Relaxed structures from a DFT study of a Si dangling bond (backed by three O) near the interface of SiO2 on Si(001) (model 4)

They can include metastable forms and reference structures, such as a clean host or a free molecule. Learned potentials proposed many of the starting structures, and made any amorphous part.

A periodic cell (H5O109Si165, net moment 1 μB), relaxed in r2SCAN:
279
Lattice="11.5491 0 0 0 11.5491 0 0.6552 -0.0234 34.7783" pbc="T T T"
Si 10.501 0.014 0.223
O 7.769 7.347 0.252
Si 6.176 11.212 0.359
O 9.933 1.504 0.523
Si 6.215 7.725 0.54
Si 1.32 0.005 0.771
Si 1.334 3.955 0.791
O 6.248 1.202 0.891
Si 10.491 4.205 0.925
Si 1.498 7.695 1.05
O 5.554 6.346 1.082
Si 10.652 7.715 1.054
O 9.708 10.758 1.387
O 5.914 3.774 1.663
Si 1.874 1.953 2.016
Si 9.829 2.268 2.007
Si 6.007 9.551 2.02
Si 5.982 2.2 2.165
Si 1.996 5.726 2.227
Si 1.949 9.697 2.153
Si 5.856 5.299 2.292
Si 9.957 5.917 2.349
Si 9.887 9.45 2.362
Si 3.917 1.883 3.329
Si 4.009 9.6 3.349
Si 7.934 1.948 3.442
Si 0.091 1.922 3.529
Si 7.884 5.726 3.479
Si 7.849 9.509 3.514
Si 3.932 5.634 3.577
Si 0.209 9.632 3.731
Si 0.224 5.755 3.76
Si 3.986 7.671 4.79
Si 4.003 11.521 4.753
Si 7.895 11.522 4.785
Si 3.929 3.707 4.882
Si 7.913 3.818 4.878
Si 7.819 7.618 4.892
Si 0.161 0.044 4.964
Si 0.148 3.778 4.983
Si 0.204 7.693 5.044
Si 5.938 11.54 6.14
Si 5.921 3.788 6.178
Si 5.883 7.656 6.21
Si 2.134 11.537 6.24
Si 2.079 3.756 6.314
Si 9.771 3.81 6.306
Si 2.155 7.681 6.306
Si 9.752 7.659 6.268
Si 9.754 11.527 6.256
Si 5.918 9.608 7.541
Si 5.939 1.885 7.568
Si 9.759 1.881 7.642
Si 2.114 5.722 7.623
Si 5.902 5.717 7.557
Si 9.774 5.744 7.631
Si 2.119 9.618 7.633
Si 9.761 9.589 7.607
Si 2.109 1.861 7.67
Si 7.825 5.738 8.938
Si 7.825 9.585 8.939
Si 4.048 1.898 8.989
Si 7.832 1.892 8.98
Si 11.7 1.869 8.987
Si 4.028 5.716 8.982
Si 11.716 5.734 8.963
Si 4.045 9.611 8.988
Si 11.702 9.582 8.959
Si 7.842 3.838 10.323
Si 11.706 3.815 10.333
Si 11.714 7.647 10.326
Si 4.035 7.65 10.329
Si 7.836 7.654 10.307
Si 7.831 11.496 10.306
Si 11.679 11.496 10.336
Si 4.039 3.816 10.369
Si 4.04 11.536 10.354
Si 2.083 3.809 11.695
Si 5.966 3.839 11.736
Si 9.767 3.846 11.688
Si 2.098 7.626 11.681
Si 5.948 7.64 11.715
Si 9.768 7.65 11.667
Si 2.075 11.497 11.659
Si 5.961 11.528 11.719
Si 9.736 11.513 11.679
Si 2.051 1.866 13.017
Si 9.704 1.913 13.021
Si 2.098 9.563 13.002
Si 5.923 9.581 13.037
Si 9.766 9.576 13.014
Si 6.02 1.913 13.078
Si 2.098 5.717 13.091
Si 5.975 5.741 13.14
Si 9.776 5.758 13.09
Si 4.033 1.807 14.284
Si 11.621 1.889 14.332
Si 11.719 9.593 14.33
Si 3.995 9.506 14.387
Si 7.847 9.612 14.37
Si 4.026 5.69 14.475
Si 7.9 5.777 14.546
Si 11.705 5.768 14.453
Si 7.898 1.999 14.562
Si 3.981 3.657 15.688
Si 11.614 3.782 15.728
Si 4.054 11.453 15.666
Si 7.925 11.508 15.744
Si 11.697 11.517 15.673
Si 3.986 7.627 15.825
Si 11.703 7.746 15.778
Si 7.834 7.771 15.819
Si 8.009 3.94 16.075
Si 2.109 0.284 16.896
Si 2.02 3.362 16.867
Si 5.983 0.045 17.018
Si 9.777 8.138 17.09
Si 9.841 11.256 17.085
O 6.793 3.999 17.21
Si 5.914 7.601 17.176
Si 2.043 7.707 17.174
O 2.05 1.827 17.448
Si 5.439 3.116 17.429
Si 9.965 3.962 17.418
O 5.937 1.58 17.541
O 9.836 9.697 17.62
H 5.949 6.259 17.811
O 1.98 4.326 18.168
O 2.161 10.891 18.21
O 6.069 10.642 18.35
O 9.907 0.709 18.381
O 9.751 7.2 18.427
Si 1.86 5.878 18.597
O 4.652 3.333 18.834
Si 2.442 9.412 18.801
Si 5.594 9.175 18.877
Si 9.832 2.22 18.997
Si 10.359 5.788 18.974
O 4.005 9.246 19.19
O 0.394 6.003 19.291
O 3.123 6.109 19.567
O 8.415 2.374 19.779
O 11.014 2.474 20.095
O 1.634 9.44 20.21
O 6.334 8.81 20.282
H 10.167 9.599 20.321
Si 4.575 2.812 20.372
O 9.656 5.528 20.413
O 5.433 6.367 20.716
O 0.905 0.443 20.785
O 3.584 1.595 20.805
O 6.02 2.244 20.775
Si 3.963 5.723 20.875
Si 7.554 2.42 21.142
O 4.12 4.14 21.175
Si 6.33 7.568 21.329
Si 11.699 1.747 21.369
Si 1.379 10.549 21.372
O 7.832 7.059 21.539
Si 9.302 6.428 21.721
Si 10.351 9.247 21.731
O 7.708 3.827 21.937
O 10.365 7.628 21.916
O 3.116 6.361 22.077
O 8.026 1.271 22.185
O 1.013 2.828 22.23
O 2.738 10.938 22.178
Si 3.63 0.77 22.256
O 11.759 9.878 22.28
O 10.617 1.132 22.389
O 9.089 9.861 22.554
O 5.686 7.969 22.756
O 9.334 5.481 23.046
Si 9.277 1.384 23.224
Si 8.434 4.167 23.345
O 3.04 1.768 23.415
Si 1.917 2.927 23.594
Si 2.848 5.987 23.613
O 9.303 2.888 23.834
O 2.559 4.404 23.781
O 1.554 6.864 24.05
Si 8.737 10.247 24.079
Si 5.391 7.541 24.284
O 7.153 10.146 24.34
O 9.162 0.247 24.358
O 4.199 6.447 24.408
O 7.336 4.45 24.499
O 1.041 2.643 24.938
O 6.75 6.94 24.954
O 9.546 9.218 25.012
O 5.032 8.868 25.143
Si 0.915 7.07 25.51
Si 6.114 10.006 25.567
Si 7.237 5.569 25.651
O 11.167 6.112 25.731
O 11.963 8.588 25.835
O 5.213 2.418 25.912
O 5.308 11.371 25.858
H 5.455 3.296 26.227
Si 10.464 9.042 26.321
O 8.651 5.675 26.404
Si 0.93 2.309 26.513
O 2.104 6.573 26.49
Si 5.502 1.118 26.811
O 11.26 1.286 26.782
O 6.133 5.126 26.769
Si 10.056 6.251 26.914
O 6.991 9.553 26.872
O 2.282 1.586 27.008
O 10.386 10.402 27.147
O 9.892 7.832 27.246
O 7.011 1.061 27.386
O 0.712 3.628 27.424
Si 10.65 0.258 27.866
O 2.696 10.694 27.923
Si 2.596 6.596 28.018
O 4.527 1.029 28.124
Si 5.725 5.926 28.131
O 4.133 6.124 28.14
Si 2.941 0.732 28.198
O 10.579 5.46 28.224
O 6.566 7.307 28.227
O 4.868 9.247 28.23
Si 6.443 8.924 28.259
O 9.341 0.951 28.486
O 2.461 8.12 28.519
Si 11.919 4.637 28.639
Si 7.814 1.351 28.746
Si 3.354 9.442 28.698
O 1.634 5.63 28.877
O 7.629 2.92 29.11
O 11.63 11.456 29.097
O 6.18 5.089 29.421
O 7.226 9.535 29.531
O 2.297 1.103 29.658
O 7.242 0.538 30.015
O 11.657 3.897 30.039
Si 6.736 3.765 30.148
Si 0.944 0.46 30.336
O 3.433 9.757 30.264
O 5.445 2.959 30.718
H 7.082 6.866 30.748
Si 7.302 10.638 30.727
O 11.599 1.541 31.13
O 7.656 4.227 31.399
O 1.32 10.806 31.359
Si 11.655 3.122 31.452
O 6.891 7.47 31.47
Si 2.539 9.769 31.593
O 8.672 10.585 31.604
O 6.031 10.516 31.715
O 2.011 8.287 32
Si 5.004 2.604 32.242
O 4.357 7.104 32.221
O 4.517 1.08 32.325
O 1.437 3.303 32.332
O 10.432 3.635 32.367
Si 5.91 7.01 32.663
O 3.585 10.232 32.731
Si 4.934 11.117 32.735
O 3.902 3.647 32.776
O 2.197 5.722 32.789
Si 2.869 7.19 32.845
Si 7.179 4.205 32.962
Si 9.214 10.313 33.109
O 6.308 2.856 33.183
Si 2.448 4.17 33.234
O 6.244 5.506 33.165
O 9.539 8.73 33.151
O 10.053 6.115 33.269
O 10.601 11.077 33.531
Si 10.008 4.517 33.666
O 6.148 8.04 33.898
O 8.44 4.173 33.951
Si 9.78 7.473 34.134
O 8.088 10.799 34.178
O 5.478 11.104 34.247
H 2.742 0.058 34.296
O 2.929 7.667 34.382

A periodic cell (H5O109Si165, net moment 1 μB), relaxed in r2SCAN:
279
Lattice="11.5491 0 0 0 11.5491 0 0.6552 -0.0234 34.7783" pbc="T T T"
Si 10.497 0.016 0.222
O 7.751 7.351 0.239
Si 6.177 11.212 0.37
O 9.92 1.504 0.511
Si 6.2 7.732 0.548
Si 1.314 0.008 0.769
Si 1.335 3.955 0.796
O 6.245 1.206 0.882
Si 10.496 4.208 0.927
O 5.543 6.352 1.085
Si 1.486 7.694 1.051
Si 10.643 7.716 1.055
O 9.693 10.752 1.371
O 5.905 3.777 1.646
Si 1.875 1.952 2.015
Si 9.823 2.268 1.999
Si 6.003 9.555 2.028
Si 1.946 9.697 2.146
Si 5.978 2.206 2.161
Si 1.993 5.729 2.228
Si 5.847 5.298 2.291
Si 9.948 5.918 2.346
Si 9.878 9.454 2.36
Si 3.917 1.882 3.328
Si 4.002 9.6 3.349
Si 7.928 1.954 3.436
Si 0.085 1.924 3.522
Si 7.875 5.727 3.474
Si 7.846 9.512 3.516
Si 3.928 5.632 3.579
Si 0.204 9.636 3.721
Si 0.218 5.757 3.757
Si 3.983 7.671 4.789
Si 3.998 11.522 4.75
Si 7.888 11.528 4.78
Si 3.922 3.706 4.882
Si 7.906 3.821 4.874
Si 7.814 7.618 4.888
Si 0.156 0.047 4.957
Si 0.141 3.78 4.978
Si 0.198 7.698 5.037
Si 5.933 11.541 6.135
Si 5.915 3.789 6.173
Si 5.879 7.657 6.207
Si 2.128 11.541 6.235
Si 9.749 11.529 6.248
Si 2.07 3.759 6.311
Si 9.764 3.812 6.303
Si 2.149 7.684 6.299
Si 9.747 7.661 6.263
Si 5.914 9.61 7.533
Si 5.932 1.885 7.56
Si 9.753 1.883 7.634
Si 2.105 5.726 7.615
Si 5.896 5.718 7.553
Si 9.768 5.747 7.626
Si 2.113 9.623 7.623
Si 9.755 9.593 7.598
Si 2.1 1.863 7.665
Si 7.82 5.739 8.935
Si 7.821 9.586 8.932
Si 11.697 9.585 8.948
Si 4.041 1.902 8.981
Si 7.826 1.892 8.971
Si 11.692 1.871 8.98
Si 4.02 5.72 8.975
Si 11.709 5.739 8.958
Si 4.039 9.614 8.977
Si 7.839 3.836 10.316
Si 11.698 3.817 10.326
Si 4.027 7.656 10.319
Si 7.831 7.658 10.302
Si 11.706 7.655 10.319
Si 4.034 11.537 10.343
Si 7.827 11.497 10.298
Si 11.673 11.497 10.326
Si 4.031 3.818 10.361
Si 2.069 11.498 11.645
Si 2.077 3.81 11.684
Si 5.959 3.84 11.723
Si 9.761 3.849 11.681
Si 2.089 7.63 11.669
Si 5.939 7.645 11.702
Si 9.762 7.66 11.661
Si 5.955 11.53 11.707
Si 9.731 11.514 11.669
Si 2.045 1.865 13.003
Si 9.706 1.912 13.009
Si 2.087 9.567 12.99
Si 5.913 9.585 13.027
Si 9.75 9.584 13.015
Si 6.014 1.915 13.065
Si 2.09 5.719 13.075
Si 5.973 5.745 13.121
Si 9.771 5.765 13.077
Si 4.025 1.804 14.272
Si 11.621 1.889 14.326
Si 11.709 9.603 14.323
Si 11.699 5.769 14.442
Si 3.984 9.515 14.376
Si 7.826 9.619 14.375
Si 7.898 1.995 14.545
Si 4.021 5.691 14.452
Si 7.898 5.791 14.531
Si 3.982 3.661 15.667
Si 11.632 3.782 15.721
Si 4.038 11.457 15.666
Si 11.686 11.521 15.675
Si 3.981 7.627 15.801
Si 11.674 7.749 15.759
Si 7.818 7.774 15.822
Si 7.895 11.518 15.753
Si 8.03 3.94 16.024
Si 2.098 0.309 16.893
Si 2.034 3.374 16.865
Si 5.951 0.063 17.032
Si 2.026 7.708 17.131
Si 9.761 8.139 17.086
Si 9.818 11.242 17.065
O 6.832 3.986 17.181
Si 5.889 7.6 17.172
Si 5.461 3.141 17.383
Si 9.97 3.964 17.395
O 2.053 1.846 17.479
O 5.872 1.588 17.608
O 9.825 9.694 17.643
H 5.93 6.276 17.849
O 2.017 4.341 18.178
O 2.136 10.938 18.247
O 9.879 0.685 18.387
O 9.753 7.204 18.437
O 6.019 10.651 18.37
Si 1.862 5.896 18.58
Si 2.417 9.421 18.734
O 4.746 3.48 18.82
Si 5.546 9.175 18.865
Si 9.813 2.206 18.953
Si 10.361 5.785 18.953
O 3.953 9.257 19.223
O 0.396 5.996 19.288
O 3.104 6.151 19.584
O 8.446 2.357 19.834
O 11.059 2.379 20.042
O 1.539 9.46 20.15
Si 4.611 2.886 20.302
O 6.283 8.797 20.279
H 10.188 9.662 20.336
O 9.673 5.528 20.414
O 3.584 1.626 20.573
O 5.992 2.253 20.802
O 5.431 6.329 20.76
Si 3.94 5.729 20.876
O 1.218 0.662 21.197
Si 7.534 2.423 21.156
O 4.053 4.13 21.17
Si 6.318 7.564 21.325
Si 11.595 1.885 21.45
Si 1.444 10.415 21.414
O 7.835 7.079 21.522
Si 9.301 6.438 21.701
Si 10.332 9.262 21.736
Si 2.841 0.934 21.794
O 7.702 3.834 21.939
O 10.363 7.652 21.907
O 2.908 10.86 22.024
O 3.103 6.364 22.092
O 7.956 1.274 22.229
O 10.543 1.084 22.333
O 0.792 3.031 22.313
O 11.768 9.908 22.304
O 9.1 9.892 22.575
O 5.693 7.974 22.761
O 9.335 5.498 23.034
O 2.831 1.798 23.145
Si 9.226 1.377 23.233
Si 8.444 4.181 23.336
Si 1.816 3.019 23.61
Si 2.857 6.018 23.634
O 9.338 2.895 23.79
O 2.559 4.426 23.815
O 1.559 6.888 24.064
Si 8.741 10.249 24.111
Si 5.417 7.544 24.291
O 9.166 0.255 24.378
O 4.213 6.457 24.418
O 7.162 10.148 24.367
O 7.363 4.434 24.505
O 6.777 6.928 24.937
O 1.05 2.629 24.969
O 9.571 9.218 25.015
O 5.053 8.861 25.161
Si 0.919 7.069 25.534
Si 6.126 10.003 25.604
Si 7.246 5.559 25.656
O 11.167 6.114 25.734
O 5.192 2.408 25.896
O 11.974 8.588 25.855
O 5.321 11.37 25.879
H 5.43 3.29 26.207
Si 10.473 9.039 26.34
O 8.659 5.663 26.411
O 2.108 6.553 26.495
Si 0.935 2.305 26.56
O 6.123 5.117 26.745
Si 5.509 1.128 26.823
O 11.261 1.287 26.806
Si 10.059 6.245 26.926
O 7.008 9.552 26.899
O 2.291 1.579 27.023
O 10.393 10.404 27.15
O 9.892 7.827 27.251
O 7.022 1.108 27.382
O 0.723 3.638 27.437
Si 10.654 0.25 27.892
O 2.73 10.692 27.919
Si 2.608 6.594 28.027
O 4.538 1.045 28.135
Si 5.734 5.91 28.127
O 4.141 6.123 28.132
Si 2.956 0.727 28.219
O 10.59 5.462 28.233
O 6.583 7.284 28.183
Si 6.462 8.896 28.283
O 4.887 9.229 28.252
O 9.338 0.927 28.501
O 2.468 8.124 28.5
Si 11.928 4.642 28.665
Si 3.37 9.437 28.709
Si 7.815 1.344 28.765
O 1.641 5.637 28.889
O 11.647 11.441 29.105
O 7.672 2.904 29.161
O 6.173 5.035 29.38
O 7.252 9.5 29.548
O 2.301 1.096 29.668
O 7.214 0.501 29.995
O 11.663 3.894 30.051
Si 6.742 3.758 30.166
O 3.424 9.757 30.269
Si 0.948 0.455 30.356
O 5.458 2.937 30.721
Si 7.301 10.616 30.738
O 11.59 1.54 31.121
H 7.49 6.796 31.118
O 7.639 4.266 31.414
O 6.815 7.411 31.412
O 1.323 10.803 31.374
Si 11.652 3.118 31.471
Si 2.537 9.757 31.607
O 8.674 10.591 31.603
O 6.026 10.488 31.715
O 2.002 8.275 31.989
Si 5.005 2.588 32.247
O 4.348 7.108 32.218
O 4.525 1.061 32.315
O 1.437 3.284 32.34
O 10.424 3.641 32.365
Si 5.893 7.002 32.676
O 3.588 10.214 32.736
Si 4.937 11.1 32.744
O 3.899 3.631 32.763
O 2.198 5.704 32.766
Si 2.858 7.177 32.844
Si 7.171 4.205 32.986
O 9.525 8.724 33.137
Si 9.213 10.313 33.116
O 6.308 2.848 33.183
Si 2.449 4.159 33.244
O 6.242 5.507 33.194
O 10.023 6.116 33.257
O 10.601 11.074 33.524
Si 10.006 4.52 33.677
O 6.124 8.04 33.903
O 8.44 4.161 33.958
Si 9.771 7.475 34.139
O 8.081 10.8 34.172
H 2.723 0.066 34.285
O 5.48 11.098 34.251
O 2.909 7.655 34.374

A periodic cell (H5O109Si165, charge +1), relaxed in r2SCAN:
279
Lattice="11.5491 0 0 0 11.5491 0 0.6552 -0.0234 34.7783" pbc="T T T"
Si 10.506 0.017 0.225
O 7.764 7.351 0.248
Si 6.183 11.213 0.364
O 9.936 1.506 0.52
Si 6.211 7.727 0.542
Si 1.325 0.007 0.77
Si 1.338 3.955 0.798
O 6.253 1.203 0.891
Si 10.496 4.207 0.93
Si 1.496 7.693 1.049
O 5.553 6.35 1.087
Si 10.65 7.715 1.052
O 9.711 10.762 1.39
O 5.913 3.775 1.662
Si 1.877 1.952 2.018
Si 9.831 2.268 2.005
Si 6.009 9.552 2.023
Si 1.951 9.696 2.148
Si 5.984 2.202 2.164
Si 1.997 5.728 2.23
Si 5.856 5.299 2.292
Si 9.957 5.92 2.351
Si 9.889 9.451 2.36
Si 3.92 1.884 3.328
Si 4.009 9.6 3.347
Si 7.936 1.949 3.44
Si 0.092 1.922 3.528
Si 7.884 5.726 3.478
Si 7.851 9.509 3.513
Si 3.933 5.634 3.578
Si 0.211 9.631 3.727
Si 0.224 5.755 3.761
Si 4.004 11.521 4.749
Si 3.987 7.672 4.788
Si 7.896 11.523 4.782
Si 3.93 3.706 4.881
Si 7.913 3.818 4.876
Si 7.82 7.618 4.889
Si 0.162 0.043 4.96
Si 0.148 3.778 4.98
Si 0.206 7.694 5.042
Si 5.939 11.54 6.135
Si 5.921 3.788 6.174
Si 5.884 7.657 6.207
Si 2.135 11.537 6.234
Si 2.078 3.756 6.31
Si 9.771 3.81 6.303
Si 2.157 7.681 6.302
Si 9.753 7.66 6.264
Si 9.755 11.527 6.25
Si 5.919 9.609 7.535
Si 5.939 1.884 7.561
Si 9.758 1.881 7.636
Si 2.113 5.722 7.618
Si 5.902 5.718 7.552
Si 9.774 5.745 7.626
Si 2.121 9.619 7.627
Si 9.761 9.59 7.6
Si 2.108 1.861 7.664
Si 7.825 5.739 8.932
Si 7.827 9.586 8.932
Si 11.703 9.583 8.949
Si 4.047 1.897 8.982
Si 7.832 1.892 8.972
Si 11.698 1.868 8.98
Si 4.027 5.716 8.976
Si 11.715 5.736 8.957
Si 4.045 9.611 8.981
Si 7.841 3.837 10.314
Si 11.704 3.814 10.324
Si 4.034 7.651 10.321
Si 7.835 7.656 10.299
Si 11.713 7.651 10.317
Si 4.04 11.535 10.345
Si 7.832 11.497 10.297
Si 11.679 11.495 10.326
Si 4.037 3.815 10.361
Si 2.074 11.497 11.649
Si 2.082 3.808 11.685
Si 5.964 3.837 11.726
Si 9.765 3.847 11.677
Si 2.096 7.628 11.67
Si 5.947 7.641 11.705
Si 9.769 7.657 11.658
Si 5.961 11.527 11.708
Si 9.736 11.512 11.669
Si 2.051 1.864 13.005
Si 9.709 1.911 13.008
Si 2.093 9.565 12.991
Si 5.92 9.581 13.027
Si 9.757 9.58 13.011
Si 6.02 1.911 13.066
Si 2.095 5.717 13.077
Si 5.977 5.741 13.126
Si 9.777 5.762 13.073
Si 4.032 1.803 14.272
Si 11.623 1.889 14.323
Si 11.714 9.598 14.32
Si 11.702 5.765 14.439
Si 3.99 9.512 14.374
Si 7.834 9.611 14.369
Si 7.903 1.99 14.543
Si 4.025 5.693 14.455
Si 7.904 5.784 14.528
Si 3.988 3.66 15.664
Si 11.632 3.781 15.722
Si 4.044 11.454 15.664
Si 7.901 11.509 15.745
Si 11.688 11.519 15.668
Si 3.984 7.63 15.804
Si 11.682 7.745 15.758
Si 7.82 7.769 15.819
Si 8.035 3.936 16.03
Si 2.099 0.303 16.888
Si 2.039 3.375 16.859
Si 5.959 0.058 17.028
Si 2.031 7.708 17.137
Si 9.765 8.129 17.082
Si 9.821 11.237 17.063
O 6.832 3.992 17.176
Si 5.893 7.601 17.175
Si 5.464 3.142 17.386
Si 9.973 3.953 17.404
O 2.057 1.843 17.459
O 5.891 1.59 17.578
O 9.832 9.686 17.623
H 5.92 6.267 17.83
O 2.022 4.34 18.167
O 2.132 10.934 18.239
O 9.877 0.679 18.379
O 9.752 7.193 18.428
O 6.03 10.649 18.363
Si 1.868 5.893 18.584
Si 2.422 9.423 18.741
O 4.739 3.461 18.814
Si 5.557 9.176 18.873
Si 9.815 2.195 18.965
Si 10.363 5.779 18.957
O 3.962 9.261 19.209
O 0.399 5.993 19.28
O 3.11 6.148 19.582
O 8.45 2.353 19.839
O 11.071 2.364 20.037
O 1.549 9.462 20.153
Si 4.611 2.88 20.307
O 6.289 8.797 20.282
H 10.199 9.655 20.343
O 9.676 5.517 20.411
O 3.584 1.622 20.578
O 5.997 2.247 20.79
O 5.432 6.335 20.75
Si 3.944 5.732 20.881
O 1.222 0.653 21.205
Si 7.535 2.417 21.164
O 4.059 4.131 21.165
Si 6.325 7.559 21.329
Si 1.45 10.41 21.426
Si 11.597 1.876 21.455
O 7.843 7.072 21.508
Si 9.305 6.428 21.703
Si 10.338 9.251 21.743
Si 2.844 0.93 21.805
O 7.697 3.828 21.947
O 10.371 7.638 21.9
O 2.916 10.855 22.029
O 3.103 6.366 22.092
O 7.954 1.264 22.23
O 10.537 1.075 22.324
O 0.792 3.024 22.314
O 11.776 9.893 22.309
O 9.106 9.877 22.578
O 5.705 7.962 22.765
O 9.335 5.489 23.034
Si 9.225 1.366 23.236
O 2.832 1.798 23.151
Si 8.444 4.172 23.345
Si 1.814 3.018 23.616
Si 2.857 6.018 23.637
O 9.339 2.885 23.788
O 2.556 4.427 23.808
O 1.565 6.893 24.071
Si 8.745 10.237 24.116
Si 5.422 7.534 24.297
O 9.17 0.244 24.377
O 4.219 6.447 24.414
O 7.164 10.139 24.362
O 7.368 4.428 24.517
O 6.779 6.918 24.948
O 1.048 2.63 24.972
O 9.576 9.209 25.02
O 5.054 8.854 25.158
Si 0.927 7.074 25.544
Si 6.126 9.998 25.598
Si 7.255 5.553 25.67
O 11.179 6.114 25.745
O 5.201 2.402 25.9
O 11.979 8.591 25.866
O 5.319 11.364 25.871
H 5.431 3.282 26.22
Si 10.476 9.038 26.35
O 8.671 5.66 26.416
O 2.121 6.557 26.501
Si 0.935 2.301 26.564
Si 5.509 1.117 26.822
O 11.263 1.281 26.804
O 6.141 5.113 26.771
Si 10.069 6.245 26.936
O 7.011 9.548 26.892
O 2.293 1.576 27.022
O 10.382 10.405 27.155
O 9.898 7.826 27.261
O 7.023 1.081 27.382
O 0.724 3.631 27.446
Si 10.652 0.251 27.894
O 2.721 10.688 27.926
Si 2.615 6.59 28.035
O 4.539 1.034 28.134
Si 5.741 5.915 28.142
O 4.148 6.115 28.144
Si 2.955 0.723 28.219
O 10.596 5.459 28.242
O 6.585 7.293 28.209
O 4.887 9.236 28.243
Si 6.462 8.908 28.281
O 9.341 0.942 28.503
O 2.476 8.118 28.515
Si 11.933 4.638 28.671
Si 3.372 9.437 28.712
Si 7.814 1.346 28.761
O 1.649 5.629 28.894
O 7.644 2.911 29.133
O 11.642 11.441 29.108
O 6.193 5.073 29.421
O 7.248 9.514 29.547
O 2.301 1.095 29.669
O 7.226 0.516 30.007
O 11.669 3.892 30.06
Si 6.743 3.756 30.167
O 3.438 9.755 30.273
Si 0.95 0.451 30.355
O 5.451 2.949 30.724
Si 7.307 10.626 30.739
H 7.196 6.786 30.849
O 11.596 1.534 31.132
O 7.655 4.233 31.416
O 1.328 10.798 31.373
Si 11.656 3.112 31.475
O 6.882 7.448 31.469
Si 2.546 9.757 31.606
O 8.681 10.594 31.608
O 6.036 10.496 31.723
O 2.013 8.274 31.995
O 4.356 7.093 32.221
O 4.524 1.065 32.32
Si 5.007 2.591 32.25
O 1.436 3.28 32.354
O 10.428 3.629 32.376
Si 5.906 7 32.673
O 3.593 10.216 32.742
Si 4.94 11.104 32.744
O 3.902 3.632 32.778
O 2.197 5.706 32.781
Si 2.868 7.174 32.845
Si 7.178 4.199 32.982
O 9.541 8.728 33.145
Si 9.221 10.313 33.115
O 6.31 2.845 33.19
Si 2.452 4.159 33.244
O 6.241 5.498 33.181
O 10.043 6.111 33.268
O 10.608 11.075 33.533
Si 10.006 4.515 33.676
O 6.135 8.038 33.903
O 8.44 4.166 33.966
Si 9.777 7.472 34.133
O 8.092 10.797 34.181
H 2.745 0.066 34.294
O 5.484 11.102 34.254
O 2.923 7.654 34.38
